Relaxed structures: P63/mmc C(0001) on Fm-3m TiN(100)

9 cells of C(0001) on 5 of TiN(100), with [1-100] along [001]; the film is strained by −0.5% and −4.3% in the plane and −0.5% along its normal. The learned potential PET-MAD placed the film on the substrate, for up to three pairs of terminations. DFT then relaxed up to 6 Å on each side of the interface, with the rest of the substrate held and the rest of the film rigid, and the same atoms of each slab alone.

The interface (C72N30Ti30), relaxed in r2SCAN+rVV10:
132
Lattice="2.9929 2.9929 0 -8.9787 5.9858 0 0 0 38.4" pbc="T T F"
N -2.991 2.993 6.737
N 0.001 2.993 6.737
N -8.977 5.985 6.737
N -5.984 5.985 6.737
N -2.992 5.985 6.737
Ti -1.496 1.494 6.919
Ti -4.489 4.487 6.919
Ti -1.496 4.487 6.919
Ti -7.482 7.48 6.919
Ti -4.489 7.48 6.919
N -1.497 1.495 8.9
Ti -2.995 2.991 8.92
Ti -0.002 2.991 8.92
Ti 2.991 2.991 8.92
N -4.49 4.488 8.9
N -1.497 4.488 8.9
Ti -5.988 5.984 8.92
Ti -2.995 5.984 8.92
N -7.482 7.48 8.9
N -4.49 7.48 8.9
Ti -1.499 1.496 11
Ti 1.494 1.496 11
N -2.993 2.992 11.03
N 0 2.992 11.03
N 2.992 2.992 11.03
Ti -4.492 4.489 11
Ti -1.499 4.489 11
N -5.986 5.984 11.03
N -2.993 5.984 11.03
Ti -4.492 7.482 11
N -1.498 1.495 13.106
N 1.494 1.497 13.106
N -4.491 4.489 13.101
N -1.498 4.488 13.104
Ti -2.994 5.985 13.146
N -4.492 7.483 13.104
Ti -0.005 0.003 13.156
Ti -2.991 2.988 13.154
Ti 0.001 2.99 13.156
Ti -5.991 5.989 13.153
Ti -1.5 1.499 15.221
Ti -4.491 4.49 15.218
Ti -1.505 4.497 15.221
N -2.994 5.986 15.246
Ti -7.481 7.479 15.221
Ti -4.484 7.475 15.221
N -2.995 2.994 15.255
N -0.003 2.994 15.262
N 2.993 2.991 15.262
N -5.987 5.985 15.254
Ti -2.997 2.994 17.247
Ti -0.001 2.992 17.244
Ti 2.991 2.994 17.243
Ti -5.985 5.984 17.248
N -4.49 4.49 17.307
Ti -2.995 5.986 17.272
N -1.497 1.496 17.397
N 1.494 1.497 17.396
N -1.494 4.485 17.359
N -4.495 7.487 17.354
C -3.484 5.544 19.986
C -2.494 6.535 19.99
C -5.835 4.896 20.137
C -4.843 5.889 20.137
C -4.131 3.197 20.156
C -3.141 4.192 20.158
C -1.824 3.878 20.506
C -0.827 4.875 20.504
C -7.154 5.212 20.478
C -5.155 7.206 20.478
C -7.461 6.526 20.827
C -6.467 7.522 20.828
C -1.51 2.564 20.851
C 0.488 4.562 20.853
C 0.179 0.874 21.051
C -0.169 2.226 21.058
C 2.176 2.874 21.051
C 0.823 3.223 21.059
C -4.15 4.824 23.516
C -3.158 5.817 23.516
C -5.498 5.165 23.625
C -3.499 7.166 23.626
C -3.812 3.478 23.656
C -1.812 5.476 23.653
C -5.819 6.49 23.915
C -4.824 7.482 23.916
C -2.49 3.158 23.958
C -1.496 4.152 23.956
C -8.131 5.808 24.234
C -7.138 6.799 24.235
C -2.173 1.836 24.267
C -0.175 3.836 24.269
C 1.51 2.152 24.438
C 2.502 3.144 24.439
C -0.833 1.502 24.451
C 0.16 2.495 24.451
C 0.547 1.235 27.561
C -2.107 1.907 27.561
C 0.221 2.572 27.561
C -1.116 2.897 27.561
C 2.549 3.237 27.561
C -3.77 3.569 27.561
C 1.212 3.562 27.561
C -5.106 3.895 27.561
C -1.442 4.234 27.561
C -2.779 4.56 27.561
C -5.433 5.232 27.561
C -0.451 5.225 27.561
C -6.769 5.558 27.561
C -3.105 5.897 27.561
C -4.441 6.223 27.561
C -7.095 6.895 27.561
C -4.767 7.56 27.561
C -6.104 7.885 27.561
C 0.498 1.186 31.127
C -0.839 1.512 31.125
C 1.489 2.177 31.125
C -1.165 2.849 31.127
C -2.502 3.175 31.125
C 1.163 3.514 31.127
C -5.155 3.847 31.127
C -0.174 3.84 31.125
C -2.828 4.512 31.127
C -4.165 4.838 31.125
C -0.5 5.177 31.127
C -6.818 5.51 31.127
C -1.837 5.503 31.125
C -8.155 5.835 31.125
C -4.49 6.175 31.127
C -5.827 6.5 31.125
C -3.499 7.166 31.125
C -6.153 7.837 31.127

The strained slab of P63/mmc C(0001) alone (C72), relaxed in r2SCAN+rVV10:
72
Lattice="2.9929 2.9929 0 -8.9787 5.9858 0 0 0 25.6" pbc="T T F"
C -3.461 5.454 7.349
C -2.468 6.446 7.346
C -5.808 4.808 7.4
C -4.815 5.8 7.4
C -4.118 3.116 7.541
C -3.124 4.109 7.54
C -7.139 5.132 7.673
C -5.14 7.132 7.672
C -1.806 3.797 7.886
C -0.811 4.791 7.882
C -7.448 6.447 8.034
C -6.453 7.441 8.035
C -1.493 2.478 8.224
C 0.507 4.477 8.223
C 0.202 0.785 8.327
C 2.199 2.786 8.323
C -0.148 2.14 8.403
C 0.846 3.132 8.403
C -4.116 4.678 10.87
C -5.468 5.024 10.911
C -3.124 5.671 10.864
C -3.47 7.024 10.91
C -3.782 3.339 11.069
C -1.784 5.338 11.073
C -5.795 6.356 11.17
C -4.802 7.351 11.166
C -2.465 3.025 11.401
C -1.471 4.019 11.402
C -8.106 5.673 11.506
C -7.111 6.666 11.51
C -2.144 1.699 11.698
C -0.147 3.7 11.702
C -0.799 1.362 11.841
C 1.542 2.013 11.766
C 0.193 2.355 11.848
C 2.537 3.005 11.769
C 0.593 0.995 14.998
C -2.061 1.667 14.999
C 0.267 2.333 14.999
C -1.07 2.658 14.998
C 2.595 2.998 14.999
C -3.724 3.33 14.999
C 1.258 3.323 14.998
C -5.061 3.656 14.998
C -1.396 3.995 14.999
C -2.733 4.321 14.998
C -5.386 4.993 14.999
C -0.405 4.986 14.998
C -6.723 5.318 14.998
C -3.059 5.658 14.999
C -4.395 5.984 14.998
C -7.049 6.656 14.999
C -4.721 7.321 14.999
C -6.058 7.646 14.998
C 0.544 0.947 18.565
C -0.793 1.273 18.563
C 1.535 1.938 18.563
C -1.119 2.61 18.565
C -2.456 2.936 18.563
C 1.209 3.275 18.565
C -5.109 3.608 18.565
C -0.128 3.601 18.563
C -2.782 4.273 18.565
C -4.119 4.599 18.563
C -0.454 4.938 18.565
C -6.772 5.27 18.565
C -1.791 5.264 18.563
C -8.109 5.596 18.563
C -4.444 5.935 18.565
C -5.781 6.261 18.563
C -3.453 6.926 18.563
C -6.107 7.598 18.565
